Relaxed structures from a DFT study of AlHMe2 adsorbed on bare Cu(111)

They can include metastable forms and reference structures, such as a clean host or a free molecule. Learned potentials proposed many of the starting structures, and made any amorphous part.

A slab (AlC2Cu64H7), relaxed in r2SCAN+rVV10 with the first 32 atoms held:
74
Lattice="10.07 0 0 -5.035 8.7209 0 0 0 27" pbc="T T F"
Cu 0 1.454 5
Cu 2.518 1.454 5
Cu 5.035 1.454 5
Cu 7.553 1.454 5
Cu -1.259 3.634 5
Cu 1.259 3.634 5
Cu 3.776 3.634 5
Cu 6.294 3.634 5
Cu -2.518 5.814 5
Cu 0 5.814 5
Cu 2.518 5.814 5
Cu 5.035 5.814 5
Cu -3.776 7.994 5
Cu -1.259 7.994 5
Cu 1.259 7.994 5
Cu 3.776 7.994 5
Cu 1.259 0.727 7.056
Cu 3.776 0.727 7.056
Cu 6.294 0.727 7.056
Cu 8.811 0.727 7.056
Cu 0 2.907 7.056
Cu 2.518 2.907 7.056
Cu 5.035 2.907 7.056
Cu 7.553 2.907 7.056
Cu -1.259 5.087 7.056
Cu 1.259 5.087 7.056
Cu 3.776 5.087 7.056
Cu 6.294 5.087 7.056
Cu -2.518 7.267 7.056
Cu 0 7.267 7.056
Cu 2.518 7.267 7.056
Cu 5.035 7.267 7.056
Cu 2.48 0.023 9.096
Cu 5.002 0.02 9.101
Cu 7.515 0.018 9.102
Cu 10.035 0.024 9.096
Cu 1.22 2.209 9.105
Cu 3.737 2.203 9.102
Cu 6.26 2.202 9.097
Cu 8.781 2.2 9.1
Cu -0.025 4.374 9.114
Cu 2.468 4.373 9.111
Cu 4.996 4.385 9.095
Cu 7.518 4.384 9.093
Cu -1.289 6.559 9.098
Cu 1.22 6.563 9.086
Cu 3.74 6.565 9.093
Cu 6.256 6.565 9.089
Cu -0.06 1.467 11.129
Cu 2.482 1.464 11.126
Cu 4.995 1.479 11.129
Cu 7.501 1.477 11.133
Cu -1.333 3.657 11.112
Cu 3.75 3.663 11.118
Cu 6.246 3.663 11.128
Cu -2.567 5.845 11.113
Cu 4.992 5.848 11.118
Cu -0.037 5.863 11.142
Cu 2.467 5.864 11.115
Cu -3.824 8.018 11.126
Cu -1.306 8.025 11.126
Cu 1.214 8.025 11.143
Cu 3.731 8.026 11.132
Cu 1.211 3.632 11.206
H 1.139 3.245 12.741
Al 1.3 4.993 13.296
H -1.294 5.248 13.73
H 3.815 4.574 13.856
C -0.359 5.52 14.225
C 3.007 5.189 14.261
H 3.357 6.226 14.266
H -0.384 6.598 14.409
H -0.352 5.022 15.204
H 2.854 4.892 15.306

A slab (AlC2Cu64H7), relaxed in r2SCAN+rVV10 with the first 32 atoms held:
74
Lattice="10.07 0 0 -5.035 8.7209 0 0 0 27" pbc="T T F"
Cu 0 1.454 5
Cu 2.518 1.454 5
Cu 5.035 1.454 5
Cu 7.553 1.454 5
Cu -1.259 3.634 5
Cu 1.259 3.634 5
Cu 3.776 3.634 5
Cu 6.294 3.634 5
Cu -2.518 5.814 5
Cu 0 5.814 5
Cu 2.518 5.814 5
Cu 5.035 5.814 5
Cu -3.776 7.994 5
Cu -1.259 7.994 5
Cu 1.259 7.994 5
Cu 3.776 7.994 5
Cu 1.259 0.727 7.056
Cu 3.776 0.727 7.056
Cu 6.294 0.727 7.056
Cu 8.811 0.727 7.056
Cu 0 2.907 7.056
Cu 2.518 2.907 7.056
Cu 5.035 2.907 7.056
Cu 7.553 2.907 7.056
Cu -1.259 5.087 7.056
Cu 1.259 5.087 7.056
Cu 3.776 5.087 7.056
Cu 6.294 5.087 7.056
Cu -2.518 7.267 7.056
Cu 0 7.267 7.056
Cu 2.518 7.267 7.056
Cu 5.035 7.267 7.056
Cu 2.482 0.018 9.097
Cu 4.996 0.017 9.1
Cu 7.517 0.02 9.093
Cu 10.034 0.02 9.086
Cu 1.22 2.201 9.09
Cu 3.737 2.202 9.098
Cu 6.258 2.201 9.099
Cu 8.778 2.202 9.096
Cu -0.041 4.4 9.114
Cu 2.485 4.383 9.087
Cu 4.996 4.38 9.1
Cu 7.519 4.384 9.104
Cu -1.286 6.556 9.109
Cu 1.212 6.557 9.119
Cu 3.734 6.558 9.102
Cu 6.259 6.562 9.093
Cu -0.046 1.472 11.12
Cu 2.47 1.478 11.128
Cu 4.987 1.488 11.132
Cu 7.508 1.482 11.132
Cu -1.314 3.643 11.119
Cu 1.231 3.649 11.113
Cu 3.729 3.655 11.141
Cu 6.243 3.657 11.134
Cu -2.587 5.836 11.125
Cu 4.993 5.839 11.124
Cu -3.829 8.023 11.123
Cu -1.313 8.04 11.13
Cu 1.222 8.049 11.112
Cu 3.733 8.024 11.113
Cu 2.486 5.82 11.151
Cu -0.07 5.861 11.216
H -0.319 6.151 12.753
Al 1.049 5.048 13.297
H 2.819 7.004 13.643
H -0.655 3.165 13.893
C 2.43 6.14 14.188
C 0.282 3.546 14.31
H 0.98 2.705 14.366
H 3.283 5.517 14.473
H 1.977 6.523 15.112
H 0.082 3.875 15.336

A slab (AlC2Cu64H7), relaxed in r2SCAN+rVV10 with the first 32 atoms held:
74
Lattice="10.07 0 0 -5.035 8.7209 0 0 0 27" pbc="T T F"
Cu 0 1.454 5
Cu 2.518 1.454 5
Cu 5.035 1.454 5
Cu 7.553 1.454 5
Cu -1.259 3.634 5
Cu 1.259 3.634 5
Cu 3.776 3.634 5
Cu 6.294 3.634 5
Cu -2.518 5.814 5
Cu 0 5.814 5
Cu 2.518 5.814 5
Cu 5.035 5.814 5
Cu -3.776 7.994 5
Cu -1.259 7.994 5
Cu 1.259 7.994 5
Cu 3.776 7.994 5
Cu 1.259 0.727 7.056
Cu 3.776 0.727 7.056
Cu 6.294 0.727 7.056
Cu 8.811 0.727 7.056
Cu 0 2.907 7.056
Cu 2.518 2.907 7.056
Cu 5.035 2.907 7.056
Cu 7.553 2.907 7.056
Cu -1.259 5.087 7.056
Cu 1.259 5.087 7.056
Cu 3.776 5.087 7.056
Cu 6.294 5.087 7.056
Cu -2.518 7.267 7.056
Cu 0 7.267 7.056
Cu 2.518 7.267 7.056
Cu 5.035 7.267 7.056
Cu 2.479 0.018 9.096
Cu 4.995 0.02 9.089
Cu 7.515 0.018 9.093
Cu 10.037 0.017 9.099
Cu 1.224 2.203 9.101
Cu 3.737 2.199 9.091
Cu 6.253 2.202 9.095
Cu 8.775 2.199 9.097
Cu -0.034 4.379 9.101
Cu 2.478 4.383 9.087
Cu 4.999 4.397 9.11
Cu 7.512 4.383 9.102
Cu -1.298 6.562 9.096
Cu 1.228 6.558 9.099
Cu 3.751 6.555 9.115
Cu 6.249 6.559 9.106
Cu -0.047 1.486 11.133
Cu 2.467 1.476 11.131
Cu 4.983 1.474 11.118
Cu 7.503 1.48 11.128
Cu 6.254 3.642 11.118
Cu -1.302 3.656 11.129
Cu 1.209 3.657 11.142
Cu 3.707 3.651 11.111
Cu -2.545 5.839 11.126
Cu -0.052 5.839 11.126
Cu 2.456 5.822 11.145
Cu -3.818 8.039 11.129
Cu -1.304 8.023 11.125
Cu 1.206 8.022 11.112
Cu 3.719 8.048 11.113
Cu 5.013 5.856 11.208
H 5.299 6.12 12.744
Al 3.885 5.08 13.295
H 2.257 7.132 13.7
H 5.522 3.128 13.868
C 2.565 6.218 14.215
H 3.866 2.699 14.29
C 4.587 3.522 14.274
H 1.661 5.649 14.449
H 3.017 6.522 15.169
H 4.77 3.815 15.315

A slab (AlC2Cu64H7), relaxed in r2SCAN+rVV10 with the first 32 atoms held:
74
Lattice="10.07 0 0 -5.035 8.7209 0 0 0 27" pbc="T T F"
Cu 0 1.454 5
Cu 2.518 1.454 5
Cu 5.035 1.454 5
Cu 7.553 1.454 5
Cu -1.259 3.634 5
Cu 1.259 3.634 5
Cu 3.776 3.634 5
Cu 6.294 3.634 5
Cu -2.518 5.814 5
Cu 0 5.814 5
Cu 2.518 5.814 5
Cu 5.035 5.814 5
Cu -3.776 7.994 5
Cu -1.259 7.994 5
Cu 1.259 7.994 5
Cu 3.776 7.994 5
Cu 1.259 0.727 7.056
Cu 3.776 0.727 7.056
Cu 6.294 0.727 7.056
Cu 8.811 0.727 7.056
Cu 0 2.907 7.056
Cu 2.518 2.907 7.056
Cu 5.035 2.907 7.056
Cu 7.553 2.907 7.056
Cu -1.259 5.087 7.056
Cu 1.259 5.087 7.056
Cu 3.776 5.087 7.056
Cu 6.294 5.087 7.056
Cu -2.518 7.267 7.056
Cu 0 7.267 7.056
Cu 2.518 7.267 7.056
Cu 5.035 7.267 7.056
Cu 2.491 0.017 9.11
Cu 4.991 0.02 9.105
Cu 7.516 0.022 9.093
Cu 10.034 0.022 9.094
Cu 1.223 2.197 9.095
Cu 3.742 2.195 9.104
Cu 6.255 2.197 9.096
Cu 8.774 2.206 9.097
Cu -0.039 4.38 9.091
Cu 2.481 4.38 9.097
Cu 5.002 4.382 9.1
Cu 7.514 4.376 9.088
Cu -1.297 6.584 9.113
Cu 1.216 6.559 9.101
Cu 3.739 6.563 9.095
Cu 6.263 6.561 9.099
Cu -0.052 1.482 11.125
Cu 2.461 1.499 11.128
Cu 4.997 1.497 11.131
Cu 7.507 1.483 11.127
Cu -1.308 3.656 11.141
Cu 1.21 3.659 11.123
Cu 3.729 3.665 11.132
Cu 6.245 3.657 11.127
Cu -2.563 5.819 11.124
Cu -0.056 5.822 11.135
Cu 2.475 5.835 11.121
Cu 4.982 5.835 11.121
Cu -3.847 8.019 11.116
Cu 1.238 8.022 11.113
Cu 3.728 8.02 11.127
Cu -1.305 8.049 11.206
H -1.253 8.444 12.741
Al -1.345 6.692 13.298
H 1.24 6.597 13.787
H -3.895 6.963 13.835
C 0.319 6.223 14.242
C -3.048 6.412 14.249
H 6.744 5.354 14.272
H 0.423 5.14 14.352
H 0.255 6.649 15.252
H -2.915 6.736 15.288

The free adsorbate (AlC2H7), relaxed in r2SCAN+rVV10:
10
AlC2H7
Al 0.023 0.558 -0.457
H 0.107 1.771 -1.482
C 1.681 -0.22 0.208
H 2.37 -0.459 -0.608
H 1.535 -1.127 0.798
H 2.213 0.497 0.842
C -1.714 -0.13 0.095
H -1.95 -1.04 -0.468
H -1.73 -0.418 1.15
H -2.536 0.568 -0.079

A slab (AlC2Cu64H7), relaxed in rev-vdW-DF2 with the first 32 atoms held:
74
Lattice="10.204 0 0 -5.102 8.8369 0 0 0 27.3591" pbc="T T F"
Cu 0 1.473 5.066
Cu 2.551 1.473 5.066
Cu 5.102 1.473 5.066
Cu 7.653 1.473 5.066
Cu -1.276 3.682 5.066
Cu 1.276 3.682 5.066
Cu 3.826 3.682 5.066
Cu 6.378 3.682 5.066
Cu -2.551 5.891 5.066
Cu 0 5.891 5.066
Cu 2.551 5.891 5.066
Cu 5.102 5.891 5.066
Cu -3.826 8.1 5.066
Cu -1.276 8.1 5.066
Cu 1.276 8.1 5.066
Cu 3.826 8.1 5.066
Cu 1.276 0.737 7.15
Cu 3.826 0.737 7.15
Cu 6.378 0.737 7.15
Cu 8.928 0.737 7.15
Cu 0 2.946 7.15
Cu 2.551 2.946 7.15
Cu 5.102 2.946 7.15
Cu 7.653 2.946 7.15
Cu -1.276 5.155 7.15
Cu 1.276 5.155 7.15
Cu 3.826 5.155 7.15
Cu 6.378 5.155 7.15
Cu -2.551 7.364 7.15
Cu 0 7.364 7.15
Cu 2.552 7.364 7.15
Cu 5.102 7.364 7.15
Cu 2.53 0.014 9.232
Cu 5.058 0.018 9.228
Cu 7.618 0.021 9.21
Cu 10.17 0.021 9.211
Cu 1.241 2.224 9.212
Cu 3.794 2.224 9.221
Cu 6.342 2.224 9.213
Cu 8.893 2.234 9.216
Cu -0.037 4.436 9.208
Cu 2.516 4.436 9.215
Cu 5.07 4.438 9.217
Cu 7.617 4.432 9.206
Cu 1.234 6.645 9.219
Cu 3.791 6.649 9.212
Cu 6.349 6.646 9.216
Cu -1.311 6.671 9.234
Cu -0.048 1.499 11.274
Cu 2.499 1.517 11.273
Cu 5.068 1.515 11.275
Cu 7.611 1.5 11.277
Cu -1.321 3.701 11.29
Cu 1.23 3.705 11.27
Cu 3.783 3.711 11.28
Cu 6.332 3.703 11.276
Cu -2.593 5.892 11.269
Cu -0.053 5.895 11.281
Cu 2.511 5.911 11.266
Cu 5.053 5.91 11.266
Cu -3.894 8.123 11.258
Cu 1.26 8.126 11.257
Cu 3.783 8.124 11.275
Cu -1.317 8.149 11.365
H -1.27 8.483 12.937
Al -1.371 6.747 13.483
H 1.229 6.549 13.956
H -3.944 6.99 14.003
C 0.288 6.245 14.438
C -3.082 6.462 14.437
H 6.865 5.392 14.497
H 0.33 5.157 14.606
H 0.248 6.732 15.429
H -2.947 6.827 15.472

A slab (AlC2Cu64H7), relaxed in vdW-DF2 with the first 32 atoms held:
74
Lattice="10.6168 0 0 -5.3084 9.1944 0 0 0 28.4661" pbc="T T F"
Cu 0 1.533 5.271
Cu 2.655 1.533 5.271
Cu 5.308 1.533 5.271
Cu 7.963 1.533 5.271
Cu -1.327 3.831 5.271
Cu 1.327 3.831 5.271
Cu 3.981 3.831 5.271
Cu 6.636 3.831 5.271
Cu -2.655 6.13 5.271
Cu 0 6.13 5.271
Cu 2.655 6.13 5.271
Cu 5.308 6.13 5.271
Cu -3.981 8.428 5.271
Cu -1.327 8.428 5.271
Cu 1.327 8.428 5.271
Cu 3.981 8.428 5.271
Cu 1.327 0.766 7.439
Cu 3.981 0.766 7.439
Cu 6.636 0.766 7.439
Cu 9.289 0.766 7.439
Cu 0 3.065 7.439
Cu 2.655 3.065 7.439
Cu 5.308 3.065 7.439
Cu 7.963 3.065 7.439
Cu -1.327 5.363 7.439
Cu 1.327 5.363 7.439
Cu 3.981 5.363 7.439
Cu 6.636 5.363 7.439
Cu -2.655 7.662 7.439
Cu 0 7.662 7.439
Cu 2.655 7.662 7.439
Cu 5.308 7.662 7.439
Cu 2.65 0.006 9.621
Cu 5.262 0.01 9.62
Cu 7.937 0.019 9.571
Cu 10.589 0.019 9.573
Cu 1.299 2.31 9.576
Cu 3.957 2.312 9.586
Cu 6.612 2.311 9.577
Cu 9.262 2.319 9.584
Cu -0.03 4.611 9.573
Cu 2.628 4.612 9.584
Cu 5.285 4.613 9.586
Cu 7.934 4.608 9.574
Cu -1.355 6.942 9.617
Cu 1.291 6.907 9.587
Cu 3.955 6.914 9.58
Cu 6.62 6.906 9.588
Cu -0.034 1.552 11.734
Cu 2.615 1.583 11.719
Cu 5.295 1.581 11.722
Cu 7.936 1.552 11.74
Cu -1.355 3.83 11.747
Cu 1.297 3.848 11.73
Cu 6.607 3.847 11.737
Cu 3.951 3.858 11.743
Cu -2.668 6.114 11.74
Cu -0.047 6.114 11.738
Cu 2.627 6.142 11.726
Cu 5.277 6.141 11.724
Cu -4.053 8.447 11.697
Cu 1.344 8.448 11.699
Cu 3.953 8.444 11.737
Cu -1.355 8.469 11.893
H -1.341 8.633 13.548
Al -1.397 7.006 14.139
H 1.195 6.892 14.607
H -3.985 7.113 14.612
C -3.118 6.614 15.05
H 0.399 5.395 15.103
H 7.287 5.541 15.081
C 0.286 6.482 15.052
H 0.225 6.851 16.085
H -3.024 6.957 16.089
